Relaxed surfaces of Re3Ta2Nb2 (I4/mmm)

Miller indices refer to the conventional cell with roughly a = 3.2 Å, c = 22.4 Å. A slab's termination, or an adsorbate's site, needn't be the most stable one. Unless it was free, the lattice is the bulk crystal's, which may come from another functional.

A (110) slab (10 Nb, 15 Re and 10 Ta atoms), relaxed in PBEsol:
35
Lattice="4.4931 0 0 -2.2466 11.2157 0 0 0 23.8863" pbc="T T F"
Nb 2.246 1.574 7.445
Nb 0.001 9.642 7.445
Ta 2.247 4.683 7.473
Ta 0 6.533 7.473
Re 0 0 7.618
Re 0.001 3.207 7.585
Re 2.246 8.009 7.585
Re 2.247 0 9.709
Nb 0 1.58 9.687
Re 2.247 3.184 9.695
Ta 0 4.744 9.687
Ta 2.246 6.472 9.687
Re 0 8.031 9.695
Nb 2.246 9.636 9.687
Re 0 0 11.943
Nb 2.247 1.581 11.943
Re 0 3.192 11.943
Ta 2.247 4.736 11.943
Ta 0 6.48 11.943
Re 2.246 8.023 11.943
Nb 0 9.635 11.943
Re 2.247 0 14.177
Nb 0 1.58 14.199
Re 2.247 3.184 14.192
Ta 0 4.744 14.199
Ta 2.246 6.472 14.199
Re 0 8.031 14.192
Nb 2.246 9.636 14.199
Re 0 0 16.269
Re 0.001 3.207 16.301
Re 2.246 8.009 16.301
Nb 2.246 1.574 16.441
Ta 2.247 4.683 16.413
Ta 0 6.533 16.413
Nb 0.001 9.642 16.441

A (107) slab (10 Nb, 15 Re and 10 Ta atoms), relaxed in PBEsol:
35
Lattice="3.1771 0 0 -1.5886 15.7938 0 0 0 24.0304" pbc="T T F"
Ta 0 11.285 7.448
Nb 0 2.389 7.53
Nb 0 6.856 7.5
Re 1.589 9.127 7.626
Ta 1.589 13.745 7.557
Re 1.589 0.16 7.686
Re 1.589 4.634 7.682
Ta 0 9.096 9.715
Re 0 13.658 9.741
Nb 0 0.147 9.771
Re 1.589 2.386 9.777
Nb 0 4.617 9.756
Re 1.589 6.885 9.759
Ta 1.589 11.466 9.773
Re 1.589 0.135 12.015
Nb 0 2.376 12.017
Re 1.589 4.637 12.031
Ta 0 6.849 11.97
Re 0 11.428 11.999
Nb 1.589 13.688 12.013
Ta 1.589 9.216 12.061
Nb 0 0.123 14.259
Re 1.589 2.406 14.289
Ta 0 4.598 14.257
Ta 1.589 6.969 14.315
Re 0 9.18 14.271
Nb 1.589 11.447 14.274
Re 0 13.678 14.253
Re 1.589 0.111 16.344
Re 0 11.431 16.349
Re 0 6.937 16.405
Ta 0 2.319 16.474
Nb 1.589 9.209 16.53
Nb 1.589 13.675 16.5
Ta 1.589 4.779 16.583

A (001) slab (2 Nb, 3 Re and 2 Ta atoms), relaxed in PBEsol:
7
Lattice="3.1771 0 0 0 3.1771 0 0 0 24.3633" pbc="T T F"
Ta 0 0 7.548
Re 1.589 1.589 8.983
Nb 0 0 10.608
Re 1.589 1.589 12.182
Nb 0 0 13.755
Re 1.589 1.589 15.38
Ta 0 0 16.815

A (105) slab (8 Nb, 12 Re and 8 Ta atoms), relaxed in PBEsol with the first 11 atoms held:
28
Lattice="3.1771 0 0 -1.5886 13.7433 0 0 0 24.8705" pbc="T T F"
Re 1.589 12.668 10.727
Nb 0 10.442 11.098
Re 1.589 8.235 11.481
Nb 0 6.027 11.864
Re 1.589 3.802 12.235
Ta 0 1.619 12.636
Ta 0 13.014 12.919
Re 1.589 10.831 13.32
Nb 0 8.606 13.69
Re 1.589 6.399 14.074
Nb 0 4.191 14.457
Ta 0 5.266 7.622
Ta 1.588 2.913 7.79
Re -0.001 0.824 8.285
Nb 0 12.272 8.498
Re 1.588 10.154 9.024
Nb 0 7.94 9.228
Re 1.588 5.656 9.629
Ta 0 3.46 10.058
Ta 1.588 1.103 10.35
Re 1.589 1.958 14.787
Ta 1.589 13.504 15.227
Ta 0.001 11.083 15.568
Re 1.589 8.927 15.769
Nb 0.001 6.766 16.294
Re 1.588 4.539 16.492
Nb 0.001 2.358 17.032
Re 1.589 0.324 17.184

A (112) slab (10 Nb, 15 Re and 10 Ta atoms), relaxed in PBEsol with the first 13 atoms held:
35
Lattice="4.4931 0 0 0 11.4385 0 0 0 25.5994" pbc="T T F"
Ta 2.247 3.757 10.892
Ta 0 5.475 11.237
Re 2.247 6.995 11.541
Nb 0 8.566 11.856
Re 2.247 10.115 12.166
Nb 0 0.225 12.476
Re 2.247 1.796 12.791
Ta 0 3.316 13.095
Ta 2.247 5.034 13.439
Re 0 6.554 13.744
Nb 2.247 8.124 14.058
Re 0 9.674 14.369
Nb 2.247 11.223 14.679
Nb 0 9.552 7.622
Re 2.247 11.009 7.954
Nb 0 1.163 8.09
Re 2.247 2.712 8.53
Ta 0 4.194 8.722
Ta 2.247 5.972 9.057
Re 0 7.453 9.394
Nb 2.247 8.983 9.597
Re 0 10.567 9.974
Nb 2.247 0.666 10.272
Re 0 2.249 10.591
Re 0 1.348 14.988
Ta 2.247 2.873 15.289
Ta 0 4.562 15.618
Re 2.247 6.105 15.95
Nb 0 7.669 16.29
Re 2.247 9.249 16.411
Nb 0 10.759 16.871
Re 2.247 0.944 17.053
Ta 0 2.364 17.461
Ta 2.247 4.136 17.739
Re 0 5.485 17.92

A (217) slab (16 Nb, 24 Re and 16 Ta atoms), relaxed in PBEsol:
56
Lattice="7.1043 0 0 0.7104 12.2687 0 0 0 24.0531" pbc="T T F"
Ta 1.354 10.025 7.548
Nb 4.908 1.101 7.601
Nb 2.085 4.566 7.619
Ta 6.334 7.952 7.62
Re 7.075 2.848 7.738
Re 4.237 6.31 7.738
Re 3.494 11.602 7.681
Nb 2.106 1.687 8.732
Nb 6.37 5.153 8.749
Ta 3.537 8.643 8.746
Ta 5.683 10.509 8.721
Re 4.205 3.398 8.792
Re 1.384 6.922 8.804
Re 7.769 12.194 8.791
Re 4.274 0.545 10.075
Nb 6.407 2.306 10.083
Re 1.446 4.05 10.087
Nb 3.57 5.779 10.084
Re 5.698 7.541 10.084
Ta 0.719 9.231 10.079
Ta 2.843 11.099 10.062
Nb 3.554 2.876 11.349
Ta 7.103 11.681 11.346
Re 1.427 1.126 11.365
Re 5.692 4.612 11.351
Nb 0.71 6.339 11.363
Re 2.851 8.105 11.35
Ta 4.975 9.802 11.39
Re 5.674 1.685 12.703
Nb 0.711 3.452 12.69
Re 2.833 5.179 12.702
Nb 4.971 6.915 12.705
Re 7.099 8.665 12.688
Ta 2.132 10.378 12.707
Ta 4.26 12.257 12.663
Ta 0.702 0.56 13.974
Re 2.827 2.25 13.969
Nb 4.955 4.012 13.969
Re 7.079 5.741 13.966
Nb 2.118 7.484 13.971
Re 4.251 9.246 13.978
Ta 6.392 10.961 13.991
Re 7.141 2.869 15.249
Ta 4.988 1.148 15.307
Nb 2.155 4.638 15.304
Re 4.32 6.393 15.261
Nb 6.42 8.103 15.322
Re 1.466 9.866 15.262
Ta 3.553 11.551 15.332
Re 4.288 3.48 16.316
Re 1.45 6.943 16.315
Ta 2.192 1.839 16.433
Nb 6.44 5.225 16.435
Re 5.741 10.458 16.372
Nb 3.617 8.69 16.452
Ta 0.778 12.035 16.505
